Relaxed crystal structures

ErRh4B4 (P42/nmc), relaxed in r2SCAN:
{"group": "P4_2/nmc", "origin": 2, "cell": {"a": 5.295, "c": 7.387}, "sites": [["Er", "2a", 0.75, 0.25, 0.75], ["Rh", "8g", 0.25, 0.5015, 0.6038], ["B", "8g", 0.25, 0.08, 0.899]]}

ErCo4B4 (P42/nmc), relaxed in r2SCAN:
{"group": "P4_2/nmc", "origin": 2, "cell": {"a": 4.975, "c": 6.893}, "sites": [["Er", "2a", 0.75, 0.25, 0.75], ["Co", "8g", 0.25, 0.5043, 0.615], ["B", "8g", 0.25, 0.0742, 0.9098]]}

ErIr4B4 (P42/nmc), relaxed in r2SCAN:
{"group": "P4_2/nmc", "origin": 2, "cell": {"a": 5.366, "c": 7.405}, "sites": [["Er", "2a", 0.75, 0.25, 0.75], ["Ir", "8g", 0.25, 0.5012, 0.6054], ["B", "8g", 0.25, 0.0767, 0.9042]]}

LaIr4B4 (P42/nmc), no spin, relaxed in r2SCAN:
{"group": "P4_2/nmc", "origin": 2, "cell": {"a": 5.431, "c": 7.552}, "sites": [["La", "2a", 0.75, 0.25, 0.75], ["Ir", "8g", 0.25, 0.5012, 0.6096], ["B", "8g", 0.25, 0.0774, 0.909]]}

LuIr4B4 (P42/n), relaxed in r2SCAN:
{"group": "P4_2/n", "origin": 2, "cell": {"a": 5.415, "c": 7.234}, "sites": [["Lu", "2a", 0.25, 0.25, 0.25], ["Ir", "8g", 0.0017, 0.712, 0.1133], ["B", "8g", 0.071, 0.7176, 0.4156]]}

LuIr4B4 (I41/acd), relaxed in r2SCAN:
{"group": "I4_1/acd", "origin": 2, "cell": {"a": 7.551, "c": 14.841}, "sites": [["Lu", "8b", 0, 0.25, 0.125], ["Ir", "32g", 0.1117, 0.098, 0.9407], ["B", "32g", 0.8272, 0.1064, 0.9551]]}

ErRh4B4 (I41/acd), relaxed in r2SCAN:
{"group": "I4_1/acd", "origin": 2, "cell": {"a": 7.48, "c": 14.8}, "sites": [["Er", "8b", 0, 0.25, 0.125], ["Rh", "32g", 0.116, 0.0969, 0.9385], ["B", "32g", 0.8301, 0.1105, 0.9568]]}

Ac4Ir16B16H (P1), no spin, relaxed in r2SCAN:
{"group": "P1", "cell": {"a": 7.813, "b": 7.841, "c": 7.943, "alpha": 89.9, "beta": 90.03, "gamma": 89.98}, "sites": [["Ac", "1a", 0.258, 0.247, 0.379], ["Ac", "1a", 0.2592, 0.2425, 0.8634], ["Ac", "1a", 0.7502, 0.7455, 0.1222], ["Ac", "1a", 0.7552, 0.7464, 0.6239], ["Ir", "1a", 0.5931, 0.1367, 0.0735], ["Ir", "1a", 0.5953, 0.1377, 0.5736], ["Ir", "1a", 0.9183, 0.3564, 0.0725], ["Ir", "1a", 0.9157, 0.3529, 0.5728], ["Ir", "1a", 0.8623, 0.0834, 0.3233], ["Ir", "1a", 0.8625, 0.0852, 0.8228], ["Ir", "1a", 0.6469, 0.4054, 0.3235], ["Ir", "1a", 0.6477, 0.4072, 0.8256], ["Ir", "1a", 0.414, 0.854, 0.4256], ["Ir", "1a", 0.4125, 0.8545, 0.9251], ["Ir", "1a", 0.0955, 0.639, 0.4266], ["Ir", "1a", 0.0975, 0.6386, 0.9245], ["Ir", "1a", 0.1446, 0.9037, 0.1758], ["Ir", "1a", 0.147, 0.9044, 0.675], ["Ir", "1a", 0.3638, 0.5865, 0.1757], ["Ir", "1a", 0.3636, 0.5868, 0.6752], ["B", "1a", 0.5949, 0.0266, 0.3234], ["B", "1a", 0.5958, 0.0265, 0.8235], ["B", "1a", 0.908, 0.4716, 0.3271], ["B", "1a", 0.915, 0.4649, 0.8218], ["B", "1a", 0.9595, 0.0747, 0.0722], ["B", "1a", 0.9745, 0.087, 0.5732], ["B", "1a", 0.5341, 0.4033, 0.0737], ["B", "1a", 0.5387, 0.4055, 0.5742], ["B", "1a", 0.4105, 0.9668, 0.1752], ["B", "1a", 0.4156, 0.9615, 0.6742], ["B", "1a", 0.0894, 0.5516, 0.1768], ["B", "1a", 0.0965, 0.5257, 0.6751], ["B", "1a", 0.0367, 0.9064, 0.4265], ["B", "1a", 0.0366, 0.9041, 0.9243], ["B", "1a", 0.4742, 0.5872, 0.4249], ["B", "1a", 0.4713, 0.5861, 0.9256], ["H", "1a", 0.103, 0.2937, 0.1195]]}

ScCo4B4 (I41/acd), relaxed in r2SCAN:
{"group": "I4_1/acd", "origin": 2, "cell": {"a": 6.889, "c": 13.946}, "sites": [["Sc", "8b", 0, 0.25, 0.125], ["Co", "32g", 0.1185, 0.107, 0.937], ["B", "32g", 0.8347, 0.0993, 0.955]]}
